Relaxed point defects in Sr2Ga2Ge2O (P63/mmc)

Each is one defect in a periodic cell, named by the atoms that it adds and removes. Nearby atoms may have rearranged, and its site needn't be the most stable one. Unless it was free, the lattice is the bulk crystal's, which may come from another functional.

One interstitial Ge atom (Ga28Ge29O14Sr28, charge +1, atomic moments summing to 0.6 μB), loosely relaxed in r2SCAN+rVV10:
99
Lattice="-8.4742 7.3389 0 -10.5928 -3.6694 0 -2.1186 3.6694 19.2653" pbc="T T T"
Sr -12.691 0.008 0.006
Sr -8.455 -0.002 0.014
Sr -4.22 0.008 0.019
Sr -19.04 3.682 0.022
Sr -14.803 3.679 0.04
Sr -10.576 3.673 0.021
Sr -6.332 3.674 0.015
Ge -8.452 -2.42 2.105
Ge -14.806 1.231 2.102
Ge -10.568 1.233 2.099
Ge -6.328 1.233 2.093
Ge -2.094 1.24 2.119
Ge -12.684 4.913 2.112
Ge -8.456 4.915 2.099
Ga -10.55 -1.199 2.745
Ga -6.309 -1.198 2.742
Ga -16.911 2.476 2.725
Ga -12.664 2.461 2.729
Ga -8.422 2.468 2.72
Ga -4.199 2.462 2.744
Ga -10.552 6.142 2.747
O -10.569 -1.188 4.841
Sr -12.691 0.02 4.8
Sr -8.448 0.035 4.79
Sr -4.217 0.028 4.819
O -16.929 2.504 4.785
O -12.678 2.474 4.786
O -8.42 2.489 4.777
O -4.219 2.476 4.818
Sr -14.803 3.7 4.776
Sr -10.548 3.699 4.778
Sr -6.32 3.723 4.774
O -14.808 6.151 4.825
Sr -8.448 7.379 4.808
O -10.565 6.163 4.851
Ga -16.922 2.5 6.844
Ga -12.668 2.485 6.807
Ga -8.401 2.483 6.828
Ga -10.529 -1.156 6.898
Ga -4.251 2.505 6.889
Ga -14.804 6.129 6.867
Ga -10.549 6.108 6.897
Ge -2.126 1.295 7.437
Ge -6.356 1.233 7.542
Ge -14.864 1.291 7.474
Ge -10.516 1.306 7.457
Ge -16.931 4.919 7.546
Ge -12.703 4.863 7.505
Ge -8.42 4.892 7.506
Sr -12.666 0.645 9.482
Sr -10.517 3.745 9.65
Sr -12.879 7.127 9.578
Sr -8.293 7.173 9.637
Sr -8.504 0.002 9.658
Sr -6.297 3.629 9.678
Sr -14.857 3.709 9.669
Ge -2.134 1.558 10.04
Ge -8.463 2.44 11.727
Ge -4.115 2.396 11.73
Ge -19.11 6.086 11.743
Ge -12.68 2.53 11.837
Ge -14.831 6.103 11.778
Ge -10.577 6.067 11.832
Ge -6.324 6.069 11.79
Ga -14.79 1.221 12.379
Ga -10.598 1.226 12.384
Ga -6.357 1.206 12.381
Ga -8.492 4.847 12.441
Ga -16.946 4.863 12.409
Ga -12.719 4.917 12.462
Ga -10.566 8.452 12.615
O -10.56 1.178 14.45
O -6.31 1.235 14.438
O -4.208 4.827 14.42
Sr -12.678 -0.018 14.507
Sr -14.83 3.637 14.501
Sr -10.609 3.646 14.502
Sr -6.349 3.665 14.488
O -8.479 4.845 14.501
O -16.955 4.89 14.46
O -12.729 4.887 14.528
Sr -16.908 7.337 14.491
Sr -8.434 7.283 14.55
Sr -12.717 7.318 14.56
O -10.566 8.525 14.595
Ga -4.236 4.871 16.545
Ga -10.585 1.208 16.55
Ga -16.946 4.898 16.564
Ga -12.721 4.88 16.584
Ga -8.488 4.863 16.583
Ga -14.831 8.57 16.576
Ga -10.584 8.552 16.618
Ge -12.694 2.431 17.175
Ge -8.458 2.43 17.196
Ge -19.036 6.122 17.215
Ge -14.818 6.125 17.196
Ge -10.576 6.101 17.229
Ge -6.333 6.109 17.168
Ge -12.696 9.791 17.207

One interstitial Ge atom (Ga28Ge29O14Sr28, charge -1, atomic moments summing to 0.5 μB), loosely relaxed in r2SCAN+rVV10:
99
Lattice="-8.4742 7.3389 0 -10.5928 -3.6694 0 -2.1186 3.6694 19.2653" pbc="T T T"
Ge -8.56 -2.499 0.758
Ge -6.364 1.248 2.102
Ge -2.106 1.232 2.093
Ge -14.834 1.263 2.068
Ge -10.554 1.251 2.105
Ge -12.713 4.88 2.12
Ge -8.52 4.923 2.102
Ga -16.967 2.634 2.227
Ga -10.464 -1.245 2.326
Ga -6.383 -1.224 2.495
Ga -12.706 2.436 2.812
Ga -8.426 2.474 2.823
Ga -4.217 2.487 2.79
Ga -10.583 6.161 2.821
Ge -16.912 4.925 3.198
O -12.676 2.413 4.839
O -4.218 2.492 4.819
Sr -6.321 3.844 4.845
Sr -12.574 -0.074 4.863
Sr -4.328 -0.01 4.884
O -8.432 2.517 4.851
Sr -10.585 3.694 4.909
O -10.62 6.155 4.856
Sr -8.457 0.015 5.009
Sr -14.843 3.648 5.006
Sr -8.428 7.355 4.99
O -10.535 -1.22 5.238
O -14.822 6.107 5.197
O -16.939 2.49 5.295
Ga -4.213 2.471 6.925
Ga -12.667 2.422 6.972
Ga -8.425 2.494 6.968
Ga -10.598 6.136 6.97
Ga -10.555 -1.227 7.141
Ga -14.81 6.107 7.113
Ga -6.336 6.132 7.181
Ge -2.162 1.218 7.647
Ge -6.338 1.276 7.629
Ge -14.775 1.194 7.67
Ge -10.563 1.277 7.653
Ge -12.675 4.859 7.652
Ge -8.528 4.886 7.67
Ge -16.938 4.901 7.872
Sr -12.687 -0.024 9.672
Sr -8.465 0.036 9.673
Sr -14.81 3.651 9.671
Sr -10.602 3.677 9.729
Sr -6.364 3.691 9.65
Sr -12.734 7.333 9.654
Sr -8.511 7.338 9.664
Ge -4.268 2.448 11.736
Ge -19.075 6.122 11.745
Ge -14.83 6.108 11.732
Ge -6.372 6.107 11.721
Ge -12.73 2.431 11.766
Ge -8.482 2.454 11.759
Ge -10.605 6.132 11.755
Ga -16.972 4.874 12.34
Ga -10.621 1.22 12.379
Ga -6.4 1.204 12.368
Ga -12.73 4.884 12.371
Ga -8.502 4.902 12.376
Ga -4.287 4.88 12.371
Ga -10.64 8.577 12.367
Sr -12.74 0.025 14.427
O -6.41 1.168 14.421
Sr -6.394 3.633 14.414
Sr -14.837 3.651 14.412
Sr -10.59 3.652 14.434
O -16.956 4.839 14.407
O -12.709 4.87 14.433
O -8.481 4.899 14.446
O -4.293 4.875 14.449
Sr -17.007 7.293 14.417
Sr -12.742 7.325 14.407
Sr -8.513 7.352 14.407
O -10.644 8.579 14.418
O -10.614 1.214 14.454
Ga -10.636 8.583 16.447
Ga -10.626 1.213 16.533
Ga -16.992 4.858 16.471
Ga -12.728 4.871 16.465
Ga -8.489 4.901 16.489
Ga -4.308 4.894 16.49
Ga -14.899 8.529 16.45
Ge -12.748 2.44 17.125
Ge -4.336 2.408 17.06
Ge -8.477 2.453 17.136
Ge -19.076 6.087 17.084
Ge -14.813 6.071 17.078
Ge -10.601 6.177 17.08
Ge -6.38 6.119 17.18
Sr -10.869 10.844 19.046
Sr -10.586 3.898 19.075
Sr -16.765 7.231 19.094
Sr -12.741 7.347 19.239
Sr -14.812 3.648 19.252
Sr -6.405 3.666 19.257
Sr -8.486 7.414 19.26

One interstitial Sr atom (Ga28Ge28O14Sr29, charge +2), relaxed in r2SCAN+rVV10:
99
Lattice="-8.4742 7.3389 0 -10.5928 -3.6694 0 -2.1186 3.6694 19.2653" pbc="T T T"
Ge -8.468 -2.449 1.843
Ge -14.808 1.225 2.098
Ge -10.493 1.209 2.055
Ge -6.354 1.245 2.092
Ge -2.124 1.219 2.1
Ge -12.76 4.819 2.05
Ge -8.498 4.974 2.053
Ga -10.543 -1.237 2.64
Ga -12.593 2.359 2.647
Ga -16.915 2.478 2.644
Ga -8.406 2.577 2.649
Ga -10.696 6.093 2.645
Ga -6.349 -1.224 2.652
Ga -4.213 2.46 2.739
O -10.453 -1.28 4.829
Sr -12.629 -0.12 4.814
Sr -4.361 0.025 4.816
Sr -8.448 0.453 4.812
O -12.496 2.273 4.817
O -4.221 2.466 4.814
O -16.935 2.599 4.827
O -8.394 2.726 4.815
Sr -14.432 3.451 4.813
Sr -10.577 3.682 4.814
Sr -6.26 3.801 4.815
Sr -16.933 4.9 4.813
O -14.931 6.063 4.78
O -10.835 6.055 4.815
Sr -8.842 7.131 4.815
Ga -4.211 2.457 6.889
Ga -10.54 -1.235 6.977
Ga -12.597 2.354 6.983
Ga -16.915 2.479 6.979
Ga -8.408 2.576 6.979
Ga -14.825 6.114 6.995
Ga -10.694 6.094 6.985
Ge -14.811 1.221 7.53
Ge -6.353 1.238 7.524
Ge -2.122 1.218 7.53
Ge -10.494 1.212 7.571
Ge -12.76 4.821 7.564
Ge -8.499 4.971 7.574
Ge -16.941 4.89 7.789
Sr -12.7 -0.007 9.671
Sr -10.592 3.671 9.7
Sr -6.35 3.685 9.671
Sr -12.719 7.338 9.678
Sr -8.453 0.035 9.761
Sr -14.807 3.634 9.76
Sr -8.515 7.339 9.751
Ge -4.247 2.45 11.722
Ge -10.616 6.115 11.746
Ge -6.367 6.11 11.747
Ge -12.708 2.432 11.753
Ge -8.476 2.465 11.752
Ge -19.078 6.121 11.752
Ge -14.828 6.114 11.752
Ga -14.86 1.211 12.387
Ga -10.614 1.219 12.391
Ga -6.377 1.223 12.386
Ga -16.974 4.884 12.385
Ga -12.736 4.879 12.39
Ga -8.505 4.898 12.39
Ga -10.631 8.562 12.385
Sr -12.726 -0.002 14.444
O -6.371 1.206 14.439
Sr -14.844 3.654 14.447
Sr -10.601 3.658 14.449
Sr -6.379 3.659 14.444
O -16.962 4.868 14.444
O -12.721 4.868 14.444
O -8.491 4.891 14.448
O -4.26 4.87 14.445
Sr -16.962 7.322 14.443
Sr -12.731 7.322 14.44
Sr -8.499 7.342 14.445
O -10.625 8.555 14.44
O -10.601 1.207 14.451
Ga -10.616 1.218 16.506
Ga -16.973 4.88 16.503
Ga -12.732 4.887 16.497
Ga -8.494 4.899 16.502
Ga -4.273 4.886 16.504
Ga -14.855 8.552 16.495
Ga -10.632 8.562 16.498
Ge -12.722 2.449 17.135
Ge -8.469 2.449 17.135
Ge -4.262 2.442 17.143
Ge -19.079 6.107 17.13
Ge -14.825 6.103 17.136
Ge -10.594 6.131 17.138
Ge -6.36 6.117 17.157
Sr -10.567 3.705 19.132
Sr -2.16 3.666 19.133
Sr -16.925 7.307 19.128
Sr -14.822 3.662 19.211
Sr -6.368 3.668 19.215
Sr -12.711 7.339 19.188
Sr -8.466 7.351 19.208

One interstitial Ga atom (Ga29Ge28O14Sr28, charge +3), loosely relaxed in r2SCAN+rVV10:
99
Lattice="-8.4742 7.3389 0 -10.5928 -3.6694 0 -2.1186 3.6694 19.2653" pbc="T T T"
Ga -6.347 -1.213 0.617
Ge -8.468 4.885 2.044
Ge -8.318 -2.344 2.096
Ge -14.866 1.14 2.077
Ge -6.34 1.053 2.085
Ge -2.026 1.224 2.097
Ge -10.649 1.285 2.081
Ge -12.87 4.976 2.098
Ga -10.531 -1.144 2.724
Ga -12.775 2.437 2.724
Ga -8.46 2.434 2.698
Ga -4.161 2.389 2.724
Ga -16.907 2.452 2.703
Ga -10.572 6.129 2.704
Ga -6.329 -1.209 3.147
O -10.54 -1.222 4.74
O -8.378 2.443 4.713
O -4.251 2.442 4.743
O -16.96 2.535 4.72
O -12.704 2.5 4.739
O -10.623 6.063 4.73
Sr -12.693 0.008 4.821
Sr -10.54 3.631 4.814
Sr -6.323 3.734 4.812
Sr -8.514 7.338 4.808
Sr -8.481 0.034 4.941
Sr -4.181 0.02 4.936
Sr -14.826 3.65 4.937
O -14.809 6.138 5.048
Ga -10.574 -1.234 6.906
Ga -12.668 2.458 6.905
Ga -8.414 2.467 6.909
Ga -4.223 2.466 6.903
Ga -10.57 6.09 6.908
Ga -6.358 6.144 6.91
Ga -14.801 6.119 7.051
Ge -14.831 1.236 7.49
Ge -10.573 1.226 7.486
Ge -2.121 1.215 7.491
Ge -8.468 4.892 7.498
Ge -6.342 1.252 7.581
Ge -16.971 4.882 7.579
Ge -12.686 4.87 7.588
Sr -12.714 -0.003 9.63
Sr -8.48 0.001 9.652
Sr -14.835 3.662 9.672
Sr -10.582 3.658 9.661
Sr -6.349 3.684 9.663
Sr -12.7 7.338 9.662
Sr -8.49 7.335 9.669
Ge -12.71 2.438 11.74
Ge -4.248 2.441 11.738
Ge -19.082 6.129 11.733
Ge -14.843 6.124 11.742
Ge -10.592 6.104 11.746
Ge -8.481 2.442 11.752
Ge -6.372 6.105 11.753
Ga -14.851 1.209 12.364
Ga -10.611 1.221 12.376
Ga -6.392 1.224 12.373
Ga -16.99 4.889 12.359
Ga -12.737 4.888 12.358
Ga -8.505 4.866 12.376
Ga -10.62 8.553 12.366
Sr -12.703 -0.01 14.413
Sr -14.854 3.66 14.393
Sr -10.63 3.661 14.436
Sr -6.357 3.67 14.431
O -16.982 4.869 14.437
O -12.738 4.881 14.44
O -4.235 4.876 14.44
Sr -16.962 7.314 14.431
Sr -12.751 7.341 14.413
Sr -8.499 7.294 14.414
O -10.61 8.539 14.421
O -10.566 1.226 14.524
O -6.413 1.238 14.524
O -8.497 4.817 14.531
Ga -16.98 4.88 16.449
Ga -4.258 4.889 16.449
Ga -10.624 8.549 16.447
Ga -10.657 1.189 16.549
Ga -12.749 4.889 16.451
Ga -14.821 8.543 16.548
Ga -8.511 4.92 16.551
Ge -12.762 2.428 17.132
Ge -19.107 6.066 17.127
Ge -14.808 6.091 17.125
Ge -10.629 6.155 17.127
Ge -6.358 6.153 17.123
Ge -12.667 9.779 17.123
Ge -8.486 2.44 17.258
Sr -10.931 3.862 19.109
Sr -6.006 3.857 19.096
Sr -16.957 6.956 19.1
Sr -14.831 3.672 19.238
Sr -8.518 7.272 19.243
Sr -12.752 7.401 19.247
Sr -21.117 7.333 19.251

One interstitial Ga atom (Ga29Ge28O14Sr28, charge +1), relaxed in r2SCAN+rVV10:
99
Lattice="-8.4742 7.3389 0 -10.5928 -3.6694 0 -2.1186 3.6694 19.2653" pbc="T T T"
Sr -12.722 0.011 0.01
Sr -19.012 3.669 0.007
Sr -10.623 3.717 0.034
Ga -6.341 -1.219 0.574
Ge -8.425 -2.404 2.099
Ge -14.863 1.183 2.125
Ge -6.341 1.154 2.134
Ge -2.083 1.226 2.123
Ge -10.637 1.255 2.119
Ge -12.797 4.948 2.081
Ge -8.447 4.889 2.078
Ga -8.439 2.444 2.709
Ga -4.213 2.416 2.742
Ga -16.928 2.458 2.743
Ga -12.743 2.454 2.733
Ga -10.569 6.115 2.738
Ga -10.57 -1.195 2.76
Ga -6.355 -1.22 3.071
O -10.574 -1.213 4.804
Sr -12.708 0.017 4.826
O -4.231 2.442 4.801
O -16.964 2.49 4.807
O -12.709 2.491 4.782
O -8.425 2.453 4.765
Sr -10.561 3.65 4.809
Sr -6.333 3.695 4.82
O -10.606 6.092 4.789
Sr -8.491 7.344 4.835
Sr -8.487 0.031 4.906
Sr -4.204 0.014 4.907
Sr -14.836 3.645 4.913
O -14.822 6.124 5.016
Ga -10.58 -1.23 6.905
Ga -12.676 2.458 6.904
Ga -8.436 2.465 6.906
Ga -4.219 2.458 6.906
Ga -10.573 6.096 6.906
Ga -6.355 6.127 6.913
Ga -14.81 6.115 7.026
Ge -14.829 1.23 7.519
Ge -10.583 1.225 7.516
Ge -2.121 1.212 7.524
Ge -8.473 4.89 7.535
Ge -6.351 1.246 7.575
Ge -16.968 4.884 7.585
Ge -12.694 4.875 7.587
Sr -12.712 -0.004 9.618
Sr -8.48 0.002 9.644
Sr -12.707 7.336 9.644
Sr -14.837 3.661 9.651
Sr -10.584 3.657 9.658
Sr -6.352 3.681 9.653
Sr -8.484 7.335 9.655
Ge -12.715 2.434 11.718
Ge -8.475 2.444 11.739
Ge -4.24 2.445 11.712
Ge -19.078 6.127 11.717
Ge -14.831 6.12 11.71
Ge -10.594 6.108 11.716
Ge -6.363 6.113 11.734
Ga -16.974 4.901 12.343
Ga -12.734 4.879 12.339
Ga -14.854 1.208 12.357
Ga -10.616 1.22 12.372
Ga -6.371 1.221 12.368
Ga -8.5 4.884 12.373
Ga -10.619 8.554 12.351
Sr -12.711 -0.015 14.415
O -6.355 1.215 14.449
Sr -14.847 3.658 14.397
Sr -10.608 3.659 14.436
Sr -6.372 3.657 14.435
O -16.957 4.895 14.407
O -12.727 4.861 14.409
O -4.243 4.866 14.43
Sr -16.951 7.343 14.429
Sr -12.726 7.313 14.407
Sr -8.48 7.33 14.406
O -10.609 8.538 14.404
O -10.595 1.216 14.475
O -8.492 4.872 14.459
Ga -10.632 1.2 16.535
Ga -16.967 4.894 16.455
Ga -12.743 4.879 16.467
Ga -8.505 4.917 16.516
Ga -4.255 4.885 16.458
Ga -14.813 8.541 16.526
Ga -10.617 8.544 16.454
Ge -12.749 2.435 17.135
Ge -8.452 2.445 17.098
Ge -19.095 6.065 17.107
Ge -14.803 6.091 17.124
Ge -10.625 6.139 17.118
Ge -6.352 6.157 17.096
Ge -12.664 9.774 17.132
Sr -6.051 3.839 19.113
Sr -16.972 7.01 19.14
Sr -10.878 3.828 19.171
Sr -8.506 7.287 19.259

One interstitial Ga atom (Ga29Ge28O14Sr28, charge +2, atomic moments summing to 0.5 μB), relaxed in r2SCAN+rVV10:
99
Lattice="-8.4742 7.3389 0 -10.5928 -3.6694 0 -2.1186 3.6694 19.2653" pbc="T T T"
Sr -19.003 3.669 0.004
Sr -10.627 3.722 0.016
Ga -6.341 -1.213 0.59
Ge -8.378 -2.374 2.096
Ge -6.34 1.102 2.109
Ge -14.867 1.165 2.105
Ge -2.058 1.227 2.113
Ge -10.643 1.268 2.104
Ge -8.455 4.887 2.067
Ge -12.831 4.961 2.087
Ga -10.553 -1.173 2.746
Ga -12.76 2.445 2.727
Ga -8.449 2.436 2.701
Ga -4.193 2.402 2.734
Ga -16.918 2.458 2.727
Ga -10.572 6.122 2.724
Ga -6.343 -1.219 3.109
O -8.402 2.446 4.735
O -10.559 -1.216 4.778
Sr -12.702 0.011 4.822
O -4.243 2.441 4.773
O -16.962 2.511 4.769
O -12.707 2.493 4.759
Sr -10.551 3.64 4.808
Sr -6.33 3.713 4.814
O -10.613 6.077 4.763
Sr -8.503 7.343 4.821
Sr -8.483 0.031 4.922
Sr -4.193 0.015 4.92
Sr -14.83 3.647 4.925
O -14.816 6.129 5.032
Ga -10.578 -1.232 6.904
Ga -12.672 2.457 6.903
Ga -8.425 2.465 6.906
Ga -4.222 2.461 6.902
Ga -10.571 6.092 6.907
Ga -6.357 6.135 6.908
Ga -14.806 6.116 7.04
Ge -14.83 1.232 7.505
Ge -10.577 1.226 7.502
Ge -2.121 1.214 7.509
Ge -8.47 4.89 7.516
Ge -6.347 1.249 7.578
Ge -16.969 4.882 7.584
Ge -12.69 4.872 7.587
Sr -12.712 -0.003 9.625
Sr -8.479 0 9.649
Sr -14.836 3.663 9.663
Sr -10.583 3.659 9.66
Sr -6.351 3.683 9.659
Sr -12.703 7.335 9.654
Sr -8.487 7.336 9.662
Ge -12.712 2.437 11.731
Ge -8.477 2.443 11.746
Ge -4.243 2.444 11.726
Ge -19.079 6.127 11.726
Ge -14.836 6.123 11.728
Ge -10.594 6.106 11.731
Ge -6.368 6.11 11.743
Ga -12.736 4.884 12.349
Ga -14.853 1.209 12.358
Ga -10.613 1.22 12.372
Ga -6.381 1.223 12.37
Ga -16.981 4.895 12.351
Ga -8.502 4.875 12.374
Ga -10.619 8.553 12.356
Sr -12.706 -0.013 14.412
Sr -14.85 3.658 14.394
Sr -10.619 3.66 14.434
Sr -6.364 3.664 14.432
O -16.969 4.883 14.421
O -12.733 4.871 14.424
O -4.239 4.871 14.434
Sr -16.957 7.329 14.431
Sr -12.736 7.327 14.409
Sr -8.489 7.314 14.407
O -10.608 8.539 14.41
O -10.58 1.222 14.498
O -6.383 1.227 14.482
O -8.494 4.846 14.486
Ga -10.618 8.546 16.448
Ga -10.646 1.194 16.539
Ga -16.973 4.888 16.451
Ga -12.746 4.884 16.458
Ga -8.509 4.922 16.526
Ga -4.255 4.888 16.452
Ga -14.816 8.543 16.532
Ge -12.756 2.432 17.137
Ge -19.1 6.065 17.119
Ge -14.805 6.091 17.125
Ge -10.628 6.147 17.123
Ge -6.355 6.156 17.11
Ge -12.663 9.777 17.128
Ge -8.469 2.446 17.168
Sr -10.906 3.846 19.146
Sr -6.023 3.851 19.109
Sr -16.967 6.987 19.127
Sr -14.836 3.675 19.263
Sr -8.51 7.279 19.257

O in place of one Ge atom (Ga28Ge27O15Sr28, charge +2), loosely relaxed in r2SCAN+rVV10:
98
Lattice="-8.4742 7.3389 0 -10.5928 -3.6694 0 -2.1186 3.6694 19.2653" pbc="T T T"
Sr -12.693 -0.014 0.096
Sr -8.472 0.019 0.105
Sr -4.241 0.006 0.06
Sr -6.364 3.64 0.146
Sr -14.801 3.683 0.13
Sr -10.624 3.658 0.102
Sr -8.504 7.351 0.154
Ge -8.461 -2.441 2.119
Ge -14.814 1.226 2.112
Ge -10.581 1.228 2.121
Ge -6.341 1.219 2.139
Ge -2.121 1.232 2.128
Ge -12.698 4.913 2.131
Ge -8.47 4.896 2.131
Ga -10.559 -1.213 2.774
Ga -6.334 -1.219 2.785
Ga -16.915 2.456 2.766
Ga -12.676 2.455 2.772
Ga -8.454 2.454 2.781
Ga -4.208 2.461 2.782
Ga -10.568 6.133 2.784
O -10.565 -1.201 4.797
Sr -12.686 0.016 4.84
Sr -8.448 0.021 4.846
Sr -4.228 0.021 4.842
O -16.921 2.472 4.806
O -12.672 2.466 4.798
O -8.466 2.475 4.812
O -4.213 2.474 4.816
Sr -14.798 3.676 4.838
Sr -10.57 3.71 4.841
Sr -6.338 3.691 4.839
O -14.814 6.125 4.815
O -10.578 6.165 4.818
Sr -8.446 7.356 4.836
Ga -10.556 -1.209 6.885
Ga -12.674 2.46 6.883
Ga -8.448 2.463 6.89
Ga -4.212 2.469 6.892
Ga -14.797 6.124 6.891
Ga -10.574 6.141 6.894
Ga -6.329 6.136 6.885
Ge -14.813 1.248 7.497
Ge -10.576 1.215 7.524
Ge -6.351 1.229 7.49
Ge -2.095 1.247 7.523
Ge -16.942 4.904 7.514
Ge -12.696 4.893 7.513
Ge -8.481 4.926 7.494
Sr -6.395 3.712 9.508
Sr -12.721 0.02 9.574
Sr -8.453 -0.011 9.627
Sr -10.576 3.623 9.576
Sr -14.826 3.682 9.617
Sr -12.717 7.346 9.554
Sr -8.479 7.371 9.627
O -18.436 6.412 11.472
Ge -12.678 2.347 11.635
Ge -4.345 2.582 11.635
Ge -10.63 6.034 11.627
Ge -8.384 2.449 11.674
Ge -14.766 6.102 11.694
Ge -6.438 6.168 11.688
Ga -10.439 0.978 12.146
Ga -17.092 5.109 12.166
Ga -10.919 8.445 12.222
Ga -6.333 1.16 12.405
Ga -14.867 1.332 12.385
Ga -12.724 4.806 12.392
Ga -8.535 4.883 12.407
O -10.59 0.911 14.015
O -17.195 5.026 14.043
O -10.523 8.618 14.012
Sr -10.638 3.385 14.394
Sr -6.376 3.661 14.416
Sr -15.054 3.805 14.416
O -12.726 4.793 14.448
Sr -12.735 -0.025 14.468
O -6.281 1.198 14.503
O -8.579 4.823 14.47
O -4.281 4.973 14.466
Sr -8.527 7.363 14.485
Sr -16.95 7.327 14.592
Sr -12.629 7.299 14.555
Ga -12.736 4.825 16.5
Ga -8.564 4.871 16.487
Ga -4.263 4.933 16.491
Ga -14.823 8.546 16.552
Ga -10.616 1.19 16.905
Ga -16.994 4.865 16.895
Ga -10.645 8.552 16.915
Ge -12.709 2.417 17.175
Ge -8.477 2.431 17.173
Ge -4.239 2.487 17.168
Ge -19.092 6.091 17.217
Ge -14.836 6.081 17.166
Ge -10.627 6.106 17.188
Ge -6.403 6.1 17.153

O in place of one Ge atom (Ga28Ge27O15Sr28, charge +1, atomic moments summing to 0.5 μB), loosely relaxed in r2SCAN+rVV10:
98
Lattice="-8.4742 7.3389 0 -10.5928 -3.6694 0 -2.1186 3.6694 19.2653" pbc="T T T"
Sr -12.72 -0.013 0.002
Sr -8.486 -0.002 -0.001
Sr -14.843 3.654 0.014
Sr -10.595 3.67 0.005
Sr -6.371 3.666 0.036
Sr -8.488 7.334 0.036
Ge -8.479 -2.449 2.095
Ge -14.831 1.221 2.099
Ge -10.592 1.216 2.081
Ge -6.361 1.212 2.098
Ge -2.134 1.224 2.092
Ge -12.716 4.886 2.099
Ge -8.483 4.887 2.107
Ga -10.58 -1.222 2.748
Ga -12.686 2.436 2.743
Ga -8.461 2.442 2.747
Ga -4.228 2.45 2.744
Ga -16.93 2.451 2.746
Ga -10.583 6.124 2.747
Ga -6.345 -1.23 2.75
O -10.593 -1.214 4.82
Sr -12.715 -0.007 4.823
Sr -8.473 -0.003 4.824
Sr -4.253 0.004 4.821
O -12.683 2.441 4.824
O -8.482 2.446 4.828
O -16.942 2.471 4.826
O -4.249 2.454 4.822
Sr -14.809 3.66 4.824
Sr -10.585 3.685 4.817
Sr -6.366 3.681 4.823
O -14.836 6.109 4.83
O -10.603 6.143 4.827
Sr -8.476 7.345 4.818
Ga -10.579 -1.224 6.892
Ga -12.69 2.432 6.889
Ga -8.463 2.427 6.891
Ga -4.243 2.445 6.885
Ga -14.825 6.111 6.897
Ga -10.587 6.116 6.885
Ga -6.349 6.127 6.888
Ge -14.843 1.222 7.528
Ge -2.122 1.227 7.543
Ge -12.717 4.877 7.532
Ge -8.493 4.881 7.514
Ge -10.592 1.188 7.577
Ge -6.378 1.207 7.555
Ge -16.973 4.902 7.569
Sr -12.803 -0.002 9.597
Sr -10.597 3.626 9.608
Sr -14.828 3.672 9.62
Sr -6.393 3.678 9.582
Sr -12.735 7.344 9.594
Sr -8.527 7.283 9.598
Sr -8.475 -0.019 9.771
Ge -12.668 2.312 11.715
Ge -8.435 2.476 11.732
Ge -4.325 2.536 11.683
Ge -10.602 6.074 11.697
Ge -6.435 6.231 11.718
Ge -14.729 6.091 11.75
O -18.091 6.655 11.992
Ga -10.717 8.56 12.308
Ga -10.44 1.097 12.375
Ga -6.34 1.214 12.378
Ga -14.905 1.303 12.372
Ga -12.664 4.8 12.383
Ga -8.511 4.9 12.377
Ga -16.958 5.083 12.377
O -10.579 8.595 14.325
Sr -12.8 0.026 14.417
O -10.601 1.066 14.355
O -6.298 1.22 14.445
Sr -10.593 3.567 14.448
Sr -14.891 3.725 14.45
Sr -6.381 3.665 14.442
O -12.698 4.821 14.435
O -17.066 4.949 14.36
O -8.519 4.858 14.437
O -4.304 4.946 14.437
Sr -12.693 7.287 14.446
Sr -8.515 7.305 14.43
Sr -16.893 7.363 14.474
Ga -10.63 1.163 16.525
Ga -17.01 4.905 16.528
Ga -12.723 4.857 16.511
Ga -8.521 4.88 16.512
Ga -4.286 4.914 16.514
Ga -14.823 8.559 16.513
Ga -10.617 8.58 16.501
Ge -8.491 2.421 17.139
Ge -4.229 2.462 17.148
Ge -14.836 6.099 17.139
Ge -10.608 6.137 17.141
Ge -12.712 2.421 17.156
Ge -19.09 6.101 17.181
Ge -6.387 6.135 17.151
Sr -6.365 3.677 19.258
